Relaxed structures from a DFT study of Mo(CH3NCH2)(N(CH3)2)3 adsorbed on Si-terminated Mo5Si3(110)

They can include metastable forms and reference structures, such as a clean host or a free molecule. Learned potentials proposed many of the starting structures, and made any amorphous part.

A slab (C8H23Mo51N4Si40), relaxed in rev-vdW-DF2 with the first 35 atoms held:
126
Lattice="14.0363 0 0 -6.6495 11.9353 0 0 0 25" pbc="T T F"
Si 1.071 0.597 6
Si 3.213 1.79 6
Si 5.356 2.984 6
Si 7.498 4.177 6
Si 9.64 5.371 6
Si -2.254 6.564 6
Si -0.111 7.758 6
Si 2.031 8.951 6
Si 4.173 10.145 6
Si 6.316 11.339 6
Mo 5.286 0.589 7.01
Mo 10.893 0.604 7.01
Mo 1.141 2.991 7.01
Mo 9.571 2.977 7.01
Mo -0.181 5.364 7.01
Mo 5.425 5.378 7.01
Mo -4.326 7.765 7.01
Mo 4.104 7.751 7.01
Mo -5.648 10.138 7.01
Mo -0.042 10.152 7.01
Si 8.089 0.597 7.129
Si -1.662 2.984 7.129
Si 2.622 5.371 7.129
Si 6.907 7.758 7.129
Si -2.845 10.145 7.129
Mo 2.634 0.311 8.058
Mo -0.491 0.882 8.058
Mo 6.918 2.699 8.058
Mo 3.793 3.269 8.058
Mo -2.833 5.086 8.058
Mo 8.078 5.656 8.058
Mo 1.451 7.473 8.058
Mo -1.674 8.043 8.058
Mo 5.736 9.86 8.058
Mo 2.611 10.43 8.058
Mo 7.024 0.007 9.428
Mo 9.15 1.19 9.42
Si 4.874 1.385 9.426
Si 1.581 2.175 9.382
Mo -0.608 3.562 9.416
Si 9.1 3.779 9.386
Si 5.897 4.559 9.368
Mo 1.571 4.775 9.418
Mo 3.688 5.947 9.417
Si -0.627 6.161 9.373
Si 10.157 6.959 9.382
Mo 5.857 7.182 9.407
Mo 7.963 8.345 9.422
Si 3.659 8.559 9.374
Si 0.411 9.356 9.378
Mo -3.9 9.558 9.424
Si -6.089 10.949 9.386
Si 4.676 11.734 9.393
Mo 11.302 2.401 9.457
Mo -1.789 10.734 9.451
Mo 2.688 0.311 10.749
Mo 13.496 0.893 10.738
Mo 3.777 3.268 10.692
Mo 11.207 5.039 10.717
Mo 1.471 7.427 10.694
Mo -1.655 8.067 10.735
Mo 5.754 9.852 10.727
Mo 6.92 2.694 10.814
Mo 8.073 5.681 10.751
Mo 2.605 10.428 10.758
Si 8.035 0.572 11.706
Mo 1.118 2.99 11.733
Mo -0.172 5.327 11.715
Mo 5.426 5.456 11.673
Mo 4.138 7.733 11.711
Mo -4.306 7.782 11.73
Mo -5.634 10.129 11.734
Si -1.635 2.989 11.813
Mo 9.559 2.954 11.844
Si 2.627 5.358 11.818
Si 6.932 7.774 11.826
Si -2.849 10.14 11.802
Mo -0.004 10.074 11.812
Mo 10.84 0.622 11.859
Mo 5.336 0.588 12.062
Si 1.06 0.586 12.743
Si 3.164 1.843 12.746
Si 5.243 3.202 12.746
Si 9.701 5.385 12.713
Si -2.232 6.557 12.739
Si -0.037 7.649 12.765
Si 2.088 8.826 12.757
Si 4.199 10.102 12.773
Si 6.325 11.317 12.775
Si 7.478 4.279 12.875
C 9.784 1.835 13.746
H 10.489 0.899 13.782
H -0.572 9.901 13.784
H 0.915 11.029 13.913
N 5.674 0.025 14.153
Mo 6.636 1.968 14.305
C -0.096 10.816 14.278
N 8.568 1.406 14.433
H 10.389 2.49 14.407
N 7.37 4.279 14.709
H 5.386 5.073 14.748
H -2.589 10.68 14.655
H 3.72 0.467 14.896
C -2.152 11.639 14.988
H 9.409 3.841 15.152
H 6.668 6.228 15.201
H 3.701 2.568 15.337
C 6.34 5.176 15.28
H 0.004 10.433 15.315
H 2.785 11.594 15.276
C 8.584 4.448 15.529
H 8.908 5.505 15.534
C 8.882 0.567 15.593
N 5.69 2.293 16.016
H -1.85 11.54 16.047
H 7.972 0.243 16.119
H 9.521 1.118 16.31
C 4.283 2.556 16.268
H 6.186 4.937 16.344
H 8.369 4.158 16.57
H 4.17 3.547 16.75
H 3.842 1.806 16.954
H 7.518 2.241 17.092
C 6.437 2.322 17.262
H 6.246 3.258 17.823
H 6.132 1.483 17.919

A slab (C8H23Mo51N4Si40), relaxed in rev-vdW-DF2 with the first 35 atoms held:
126
Lattice="14.0363 0 0 -6.6495 11.9353 0 0 0 25" pbc="T T F"
Si 1.071 0.597 6
Si 3.213 1.79 6
Si 5.356 2.984 6
Si 7.498 4.177 6
Si 9.64 5.371 6
Si -2.254 6.564 6
Si -0.111 7.758 6
Si 2.031 8.951 6
Si 4.173 10.145 6
Si 6.316 11.339 6
Mo 5.286 0.589 7.01
Mo 10.893 0.604 7.01
Mo 1.141 2.991 7.01
Mo 9.571 2.977 7.01
Mo -0.181 5.364 7.01
Mo 5.425 5.378 7.01
Mo -4.326 7.765 7.01
Mo 4.104 7.751 7.01
Mo -5.648 10.138 7.01
Mo -0.042 10.152 7.01
Si 8.089 0.597 7.129
Si -1.662 2.984 7.129
Si 2.622 5.371 7.129
Si 6.907 7.758 7.129
Si -2.845 10.145 7.129
Mo 2.634 0.311 8.058
Mo -0.491 0.882 8.058
Mo 6.918 2.699 8.058
Mo 3.793 3.269 8.058
Mo -2.833 5.086 8.058
Mo 8.078 5.656 8.058
Mo 1.451 7.473 8.058
Mo -1.674 8.043 8.058
Mo 5.736 9.86 8.058
Mo 2.611 10.43 8.058
Mo 7.037 0.018 9.416
Mo 9.15 1.178 9.42
Si 4.82 1.399 9.373
Si 1.597 2.158 9.383
Mo 11.318 2.404 9.415
Mo -0.602 3.562 9.42
Si 9.118 3.777 9.374
Si 5.86 4.565 9.383
Mo 1.572 4.791 9.403
Mo 3.676 5.96 9.424
Si -0.633 6.174 9.382
Si -3.872 6.963 9.38
Mo 5.86 7.173 9.42
Mo 7.971 8.343 9.425
Si 3.674 8.565 9.381
Si 0.409 9.349 9.37
Mo -1.783 10.733 9.416
Si -6.093 10.951 9.397
Si 4.696 11.718 9.379
Mo -3.889 9.567 9.503
Mo 13.475 0.891 10.746
Mo 6.938 2.686 10.738
Mo 11.206 5.063 10.714
Mo 8.082 5.672 10.732
Mo 1.468 7.461 10.715
Mo -1.713 8.095 10.743
Mo 2.604 10.448 10.731
Mo 2.683 0.244 10.802
Mo 3.787 3.288 10.754
Mo 5.767 9.833 10.786
Mo 5.339 0.608 11.698
Mo 10.855 0.621 11.713
Mo 9.582 2.954 11.725
Mo 1.16 3.092 11.684
Mo -0.158 5.36 11.724
Mo 5.432 5.384 11.735
Mo 4.095 7.745 11.735
Mo -0.017 10.159 11.719
Si 8.089 0.592 11.831
Si -1.661 2.988 11.818
Si 2.649 5.39 11.829
Si 6.855 7.72 11.812
Mo 9.642 7.709 11.798
Mo 8.38 10.054 11.816
Si -2.674 10.274 12
Si 0.982 0.798 12.614
Si -2.235 6.526 12.726
Si -0.099 7.753 12.724
Si 3.219 1.723 12.838
Si 5.368 2.979 12.771
Si 7.498 4.182 12.754
Si 9.663 5.309 12.783
Si 2.036 8.942 12.768
Si 4.138 10.184 12.755
Si 6.347 11.341 12.849
C -4.543 9.164 13.582
N -3.309 9.924 13.782
H -4.45 8.071 13.906
Mo -5.003 11.197 14.342
H 8.647 9.363 14.413
H -0.844 1.755 14.612
H -1.393 9.962 14.643
N 2.935 1.293 14.666
H -2.188 8.369 14.706
N 6.638 11.566 14.674
H 4.745 0.18 14.773
C -2.358 9.457 14.803
H 1.393 2.745 14.932
H 6.385 9.496 15.097
C 12.789 0.92 15.202
H 11.685 0.966 15.155
H 3.048 3.36 15.204
C 2.377 2.493 15.348
C 4.181 0.906 15.372
H 4.831 1.786 15.526
H 4.962 10.511 15.476
C 6.068 10.473 15.489
H -2.721 9.683 15.813
H -4.79 8.664 16.241
H 3.932 0.465 16.349
H 13.1 1.037 16.252
N -4.986 10.787 16.322
H 2.294 2.316 16.43
H 6.406 10.57 16.531
H 1.219 0.831 16.898
C -4.995 9.471 16.953
C -5.246 11.786 17.344
H 8.067 9.263 17.439
H -4.226 9.418 17.749
H -6.131 11.518 17.955
H -4.393 11.872 18.048

A slab (C8H23Mo51N4Si40), relaxed in rev-vdW-DF2 with the first 35 atoms held:
126
Lattice="14.0363 0 0 -6.6495 11.9353 0 0 0 25" pbc="T T F"
Si 1.071 0.597 6
Si 3.213 1.79 6
Si 5.356 2.984 6
Si 7.498 4.177 6
Si 9.64 5.371 6
Si -2.254 6.564 6
Si -0.111 7.758 6
Si 2.031 8.951 6
Si 4.173 10.145 6
Si 6.316 11.339 6
Mo 5.286 0.589 7.01
Mo 10.893 0.604 7.01
Mo 1.141 2.991 7.01
Mo 9.571 2.977 7.01
Mo -0.181 5.364 7.01
Mo 5.425 5.378 7.01
Mo -4.326 7.765 7.01
Mo 4.104 7.751 7.01
Mo -5.648 10.138 7.01
Mo -0.042 10.152 7.01
Si 8.089 0.597 7.129
Si -1.662 2.984 7.129
Si 2.622 5.371 7.129
Si 6.907 7.758 7.129
Si -2.845 10.145 7.129
Mo 2.634 0.311 8.058
Mo -0.491 0.882 8.058
Mo 6.918 2.699 8.058
Mo 3.793 3.269 8.058
Mo -2.833 5.086 8.058
Mo 8.078 5.656 8.058
Mo 1.451 7.473 8.058
Mo -1.674 8.043 8.058
Mo 5.736 9.86 8.058
Mo 2.611 10.43 8.058
Mo 7.027 0.011 9.444
Mo 9.146 1.183 9.406
Si 4.84 1.404 9.397
Si 1.595 2.171 9.38
Mo 11.318 2.407 9.417
Mo -0.6 3.566 9.425
Si 9.102 3.784 9.37
Si 5.868 4.55 9.385
Mo 1.567 4.792 9.419
Mo 3.681 5.948 9.429
Si -0.63 6.173 9.381
Si 10.154 6.955 9.384
Mo 5.857 7.171 9.415
Mo 7.959 8.342 9.424
Si 3.656 8.553 9.379
Si 0.398 9.347 9.393
Mo -3.898 9.557 9.41
Mo -1.786 10.747 9.44
Si -6.076 10.952 9.379
Si 4.683 11.732 9.371
Mo 13.512 0.895 10.713
Mo -2.806 5.064 10.734
Mo 8.081 5.679 10.75
Mo 1.469 7.452 10.734
Mo -1.652 8.083 10.748
Mo 5.746 9.832 10.727
Mo 2.578 10.44 10.728
Mo 2.659 0.295 10.796
Mo 6.927 2.663 10.773
Mo 3.734 3.26 10.754
Mo 10.897 0.599 11.715
Mo 1.113 2.985 11.719
Mo 9.627 2.974 11.682
Mo -0.162 5.344 11.731
Mo 5.466 5.455 11.708
Mo 4.133 7.731 11.731
Mo -4.312 7.759 11.733
Mo 8.368 10.121 11.724
Si 8.151 0.639 11.781
Si -1.655 2.979 11.837
Si 2.635 5.359 11.829
Si 6.939 7.766 11.84
Si -2.922 10.099 11.761
Mo 5.273 0.551 11.87
Mo -0.024 10.205 11.86
Si 0.992 0.616 12.72
Si 5.249 3.142 12.665
Si 4.164 10.152 12.745
Si 7.527 4.072 12.843
Si 9.669 5.348 12.757
Si -2.239 6.564 12.756
Si -0.087 7.73 12.77
Si 2.061 8.921 12.768
Si 6.303 11.323 12.761
Si 3.232 1.742 12.921
H -0.134 10.608 13.809
C -0.949 11.446 13.8
H -1.826 10.885 14.174
H 8.562 1.675 14.453
N 7.476 3.498 14.666
N 6.106 0.468 14.796
N 3.196 1.73 14.801
Mo 5.418 2.296 14.808
H 2.516 3.749 14.848
H 9.564 3.078 14.922
H 1.245 2.524 15.098
C 8.58 2.59 15.057
H -3.252 11.556 15.054
H 6.848 5.456 15.219
C 2.295 2.784 15.322
H 4.59 5.255 15.304
H 1.767 0.25 15.38
H 8.587 5.138 15.448
C 2.847 0.465 15.48
C 7.577 4.697 15.531
H 1.027 11.352 15.735
C 0.067 11.837 15.993
H 8.466 2.329 16.124
N 4.958 3.452 16.35
C 4.564 4.85 16.327
H 2.414 2.873 16.413
H -0.592 11.073 16.447
H 3.084 0.552 16.555
H 7.398 4.42 16.582
H 6.923 0.686 16.738
H 3.532 4.967 16.713
H 5.222 5.471 16.966
H 5.064 1.791 17.648
C 4.884 2.877 17.676
H 3.888 3.042 18.136
H 5.634 3.329 18.356

A slab (C8H23Mo51N4Si40, net moment 0.7 μB), relaxed in rev-vdW-DF2 with the first 35 atoms held:
126
Lattice="14.0363 0 0 -6.6495 11.9353 0 0 0 25" pbc="T T F"
Si 1.071 0.597 6
Si 3.213 1.79 6
Si 5.356 2.984 6
Si 7.498 4.177 6
Si 9.64 5.371 6
Si -2.254 6.564 6
Si -0.111 7.758 6
Si 2.031 8.951 6
Si 4.173 10.145 6
Si 6.316 11.339 6
Mo 5.286 0.589 7.01
Mo 10.893 0.604 7.01
Mo 1.141 2.991 7.01
Mo 9.571 2.977 7.01
Mo -0.181 5.364 7.01
Mo 5.425 5.378 7.01
Mo -4.326 7.765 7.01
Mo 4.104 7.751 7.01
Mo -5.648 10.138 7.01
Mo -0.042 10.152 7.01
Si 8.089 0.597 7.129
Si -1.662 2.984 7.129
Si 2.622 5.371 7.129
Si 6.907 7.758 7.129
Si -2.845 10.145 7.129
Mo 2.634 0.311 8.058
Mo -0.491 0.882 8.058
Mo 6.918 2.699 8.058
Mo 3.793 3.269 8.058
Mo -2.833 5.086 8.058
Mo 8.078 5.656 8.058
Mo 1.451 7.473 8.058
Mo -1.674 8.043 8.058
Mo 5.736 9.86 8.058
Mo 2.611 10.43 8.058
Mo 9.146 1.182 9.409
Si 4.838 1.403 9.404
Si 1.595 2.172 9.379
Mo 11.318 2.405 9.418
Mo -0.603 3.565 9.424
Si 9.105 3.785 9.371
Si 5.871 4.551 9.385
Mo 1.567 4.792 9.418
Mo 3.682 5.947 9.428
Si -0.629 6.17 9.378
Si 10.154 6.956 9.383
Mo 5.856 7.173 9.414
Mo 7.958 8.344 9.424
Si 3.657 8.552 9.38
Si 0.401 9.35 9.388
Mo -3.9 9.555 9.406
Mo -1.786 10.742 9.436
Si -6.079 10.951 9.381
Si 4.684 11.734 9.374
Mo 7.025 0.015 9.451
Mo 13.518 0.897 10.721
Mo -2.809 5.065 10.732
Mo 8.079 5.682 10.749
Mo 1.466 7.455 10.728
Mo -1.655 8.076 10.74
Mo 5.746 9.837 10.728
Mo 2.576 10.438 10.728
Mo 2.658 0.289 10.782
Mo 6.93 2.654 10.775
Mo 3.736 3.272 10.766
Mo 10.898 0.596 11.724
Mo 1.1 2.997 11.713
Mo 9.62 2.973 11.69
Mo -0.168 5.346 11.73
Mo 5.448 5.454 11.709
Mo 4.13 7.735 11.734
Mo -4.315 7.762 11.732
Mo 8.371 10.125 11.73
Si 8.159 0.634 11.794
Si 12.372 2.978 11.835
Si 2.626 5.368 11.823
Si 6.933 7.769 11.837
Si -2.921 10.097 11.753
Mo -0.036 10.189 11.85
Mo 5.293 0.554 11.892
Si 1.009 0.625 12.733
Si 5.28 3.131 12.669
Si 4.164 10.151 12.748
Si 3.216 1.764 12.849
Si 7.521 4.111 12.804
Si 9.674 5.351 12.756
Si -2.241 6.571 12.755
Si -0.084 7.724 12.765
Si 2.057 8.922 12.768
Si 6.308 11.325 12.767
H -0.298 10.416 13.798
C -0.951 11.379 13.781
H -1.909 10.975 14.16
H 8.723 1.975 14.579
N 3.365 1.94 14.733
N 7.389 3.64 14.661
N 6.242 0.337 14.771
Mo 5.597 2.145 14.847
H 3.135 4.06 14.763
H 1.617 3.139 14.934
H 9.473 3.494 15.124
H 6.42 5.479 15.123
H 1.455 11.348 15.113
H -3.363 11.782 15.134
C 8.555 2.881 15.179
C 2.684 3.166 15.22
H 8.203 5.524 15.214
H 1.747 0.707 15.369
C 7.308 4.908 15.427
C 2.842 0.783 15.494
C 0.571 11.688 15.687
H 8.369 2.614 16.233
H 0.138 10.809 16.198
H 2.761 3.227 16.314
H 7.547 0.483 16.437
H 7.284 4.701 16.504
H 3.065 0.913 16.563
H 4.975 4.699 16.616
N 5.382 2.626 16.802
H 5.376 0.588 17.384
C 5.056 3.917 17.38
C 5.271 1.59 17.817
H 4.087 3.874 17.918
H 5.814 4.236 18.124
H 4.296 1.635 18.344
H 6.056 1.714 18.59

A slab (C8H23Mo51N4Si40), relaxed in rev-vdW-DF2 with the first 35 atoms held:
126
Lattice="14.0363 0 0 -6.6495 11.9353 0 0 0 25" pbc="T T F"
Si 1.071 0.597 6
Si 3.213 1.79 6
Si 5.356 2.984 6
Si 7.498 4.177 6
Si 9.64 5.371 6
Si -2.254 6.564 6
Si -0.111 7.758 6
Si 2.031 8.951 6
Si 4.173 10.145 6
Si 6.316 11.339 6
Mo 5.286 0.589 7.01
Mo 10.893 0.604 7.01
Mo 1.141 2.991 7.01
Mo 9.571 2.977 7.01
Mo -0.181 5.364 7.01
Mo 5.425 5.378 7.01
Mo -4.326 7.765 7.01
Mo 4.104 7.751 7.01
Mo -5.648 10.138 7.01
Mo -0.042 10.152 7.01
Si 8.089 0.597 7.129
Si -1.662 2.984 7.129
Si 2.622 5.371 7.129
Si 6.907 7.758 7.129
Si -2.845 10.145 7.129
Mo 2.634 0.311 8.058
Mo -0.491 0.882 8.058
Mo 6.918 2.699 8.058
Mo 3.793 3.269 8.058
Mo -2.833 5.086 8.058
Mo 8.078 5.656 8.058
Mo 1.451 7.473 8.058
Mo -1.674 8.043 8.058
Mo 5.736 9.86 8.058
Mo 2.611 10.43 8.058
Mo 7.023 0.004 9.379
Mo 9.151 1.187 9.423
Si 4.835 1.401 9.383
Si 1.573 2.2 9.427
Mo 11.303 2.39 9.446
Si 9.136 3.778 9.432
Si 5.885 4.571 9.387
Mo 1.573 4.79 9.435
Mo 3.693 5.959 9.382
Si -0.631 6.159 9.389
Si 10.162 6.946 9.371
Mo 5.863 7.167 9.428
Mo 7.961 8.338 9.42
Si 3.656 8.553 9.38
Si 0.408 9.348 9.371
Mo -3.904 9.557 9.417
Mo -1.797 10.729 9.416
Si 7.931 10.942 9.377
Si 4.698 11.738 9.391
Mo -0.596 3.577 9.464
Mo 2.634 0.295 10.712
Mo 6.961 2.683 10.739
Mo 1.452 7.465 10.742
Mo -1.675 8.057 10.717
Mo 5.737 9.834 10.727
Mo 2.63 10.465 10.747
Mo 13.499 0.859 10.755
Mo 3.744 3.272 10.757
Mo -2.823 5.09 10.76
Mo 8.077 5.662 10.765
Mo 5.274 0.585 11.726
Si 8.005 0.554 11.694
Si 12.346 2.969 11.743
Si 2.725 5.424 11.705
Mo 5.412 5.366 11.737
Mo 4.114 7.734 11.731
Mo -4.32 7.78 11.701
Mo 8.397 10.096 11.72
Mo -0.042 10.188 11.699
Mo -0.171 5.452 11.837
Si 6.917 7.743 11.833
Si -2.84 10.146 11.823
Mo 10.83 0.558 11.89
Mo 9.629 2.904 12.001
Mo 1.055 2.995 11.983
Si 1.079 0.522 12.72
Si 7.469 4.132 12.739
Si 2.036 8.964 12.748
Si 3.213 1.753 12.773
Si 5.345 2.963 12.76
Si -2.258 6.659 12.81
Si -0.123 7.88 12.761
Si 4.193 10.075 12.796
Si 6.331 11.288 12.778
Si 9.609 5.42 12.86
C 0.963 4.471 13.63
N 10.118 1.516 13.706
H 0.581 5.555 13.694
Mo -2.103 4.451 13.868
H 8.146 0.681 13.972
N 0.051 3.468 13.988
H 12.066 2.236 14.162
H 1.927 4.496 14.166
C 9.067 0.884 14.534
C 11.161 1.857 14.675
N 9.833 5.395 14.671
H -3.578 7.431 14.851
H 2.784 11.859 14.943
H 8.923 3.509 14.981
H 11.496 0.959 15.232
H -0.114 1.748 15.227
H 1.51 2.466 15.159
C 0.433 2.701 15.185
H -0.539 6.822 15.152
H 8.797 1.537 15.384
H 10.779 2.573 15.423
C 9.91 6.669 15.417
C 9.052 4.463 15.5
H 8.891 7.048 15.61
H 8.047 4.876 15.704
N -1.515 5.032 15.74
C -0.706 6.197 16.041
H 0.218 3.285 16.09
H 0.288 5.905 16.447
H -3.616 6.505 16.377
H 9.557 4.306 16.466
H 11.748 3.371 16.832
H -1.186 6.834 16.814
C -1.819 4.351 16.985
H -0.903 4.184 17.591
H -2.496 4.957 17.625
